Relaxed structures: I-42d AgAlTe2(110) on F-43m CdSe(110)

1 cell of AgAlTe2(110) on 2 of CdSe(110), with [1-1-1] along [1-1-2]; the film is strained by +1.6% and −3.6% in the plane and +0.5% along its normal. The learned potential PET-MAD placed the film on the substrate, for up to three pairs of terminations. DFT then relaxed up to 6 Å on each side of the interface, with the rest of the substrate held and the rest of the film rigid, and the same atoms of each slab alone.

The interface (9 Ag, 9 Al, 22 Cd, 22 Se and 18 Te atoms), relaxed in r2SCAN+rVV10:
80
Lattice="4.3211 6.1109 0 -4.3211 6.1109 0 0 0 56" pbc="T T F"
Se -2.155 7.804 6.718
Se 2.166 7.804 6.718
Cd 0.005 0.479 7.45
Cd 0.005 6.59 7.45
Cd -2.156 3.071 8.943
Cd 2.165 3.071 8.943
Se 0.004 4.597 9.112
Se 0.004 10.708 9.112
Se -2.156 7.685 11.18
Se 2.165 7.685 11.18
Cd 0.005 0.041 11.269
Cd 0.005 6.152 11.269
Cd -2.161 3.055 13.374
Cd 2.161 3.055 13.374
Se 0 4.583 13.374
Se 0 10.694 13.374
Cd 0 0 15.535
Cd 0 6.111 15.535
Se -2.161 7.639 15.535
Se 2.161 7.639 15.535
Cd -2.16 3.055 17.696
Cd 2.16 3.055 17.696
Se 0 4.583 17.696
Se 0 10.694 17.696
Cd 0 0 19.856
Cd 0 6.111 19.856
Se -2.161 7.639 19.856
Se 2.161 7.639 19.856
Cd -2.161 3.055 22.017
Cd 2.161 3.055 22.017
Se 0 4.583 22.017
Se 0 10.694 22.017
Cd 0.012 6.141 24.141
Se -2.162 7.631 24.144
Cd 4.315 6.116 24.172
Se 2.167 7.673 24.213
Se 0.035 4.592 26.267
Cd -2.151 9.15 26.3
Se -0.019 10.721 26.345
Cd -2.151 3.127 26.358
Cd -0.073 6.076 28.445
Se -2.133 7.654 28.427
Cd -4.258 6.168 28.487
Se 2.138 7.676 28.571
Al -2.041 2.903 30.584
Te 0.009 4.427 30.661
Ag -2.131 8.871 30.731
Te 0.097 10.536 30.75
Te 2.2 7.468 32.717
Al -0.006 12.059 32.918
Ag -0.006 5.808 33.019
Te -2.207 7.459 33.071
Ag 2.116 8.862 35.104
Te -0.08 10.549 35.059
Al -2.157 8.967 35.204
Te 0.044 4.365 35.332
Te -2.087 7.456 37.336
Al 0.004 5.904 37.433
Te 2.076 7.485 37.523
Ag -0.015 11.983 37.451
Te -0.082 4.428 39.6
Ag -2.171 8.931 39.671
Al 2.167 8.957 39.691
Te 0.078 10.513 39.788
Te 2.234 7.456 41.841
Al 0.004 12.015 41.939
Ag -0.016 5.872 41.956
Te -2.245 7.485 42.028
Te -0.082 10.539 44.105
Ag 2.15 8.931 44.177
Al -2.154 8.957 44.196
Te 0.078 4.402 44.294
Te -2.144 7.355 46.248
Al 0.069 5.973 46.425
Te 2.254 7.42 46.516
Ag 0.104 11.543 46.737
Ag 2.315 3.342 47.963
Al -2.334 3.441 47.982
Te -0.102 4.593 48.619
Te 0.091 10.523 49.292

The strained slab of I-42d AgAlTe2(110) alone (9 Ag, 9 Al and 18 Te atoms), relaxed in r2SCAN+rVV10:
36
Lattice="4.3211 6.1109 0 -4.3211 6.1109 0 0 0 33.6" pbc="T T F"
Te -0.077 4.4 7.178
Te 0.099 10.736 7.884
Ag 2.019 3.378 8.534
Al -1.984 3.461 8.503
Ag -0.101 5.419 9.731
Te 2.049 7.426 9.947
Al -0.071 12.12 10.07
Te -2.167 7.386 10.236
Te -0.084 10.579 12.207
Ag 2.135 8.927 12.278
Al -2.128 8.96 12.325
Te 0.084 4.41 12.37
Te -2.087 7.457 14.457
Al 0.004 5.905 14.555
Te 2.076 7.486 14.644
Ag -0.016 11.983 14.572
Te -0.083 4.429 16.721
Ag -2.171 8.931 16.793
Al 2.167 8.958 16.812
Te 0.078 10.513 16.91
Te 2.234 7.457 18.963
Ag -0.016 5.872 19.078
Al 0.004 12.016 19.06
Te -2.245 7.486 19.15
Te -0.083 10.54 21.227
Ag 2.15 8.931 21.298
Al -2.154 8.958 21.318
Te 0.078 4.402 21.416
Te -2.144 7.356 23.369
Al 0.069 5.973 23.546
Te 2.254 7.421 23.637
Ag 0.105 11.543 23.858
Ag 2.315 3.343 25.085
Al -2.334 3.442 25.103
Te -0.102 4.593 25.74
Te 0.091 10.523 26.414
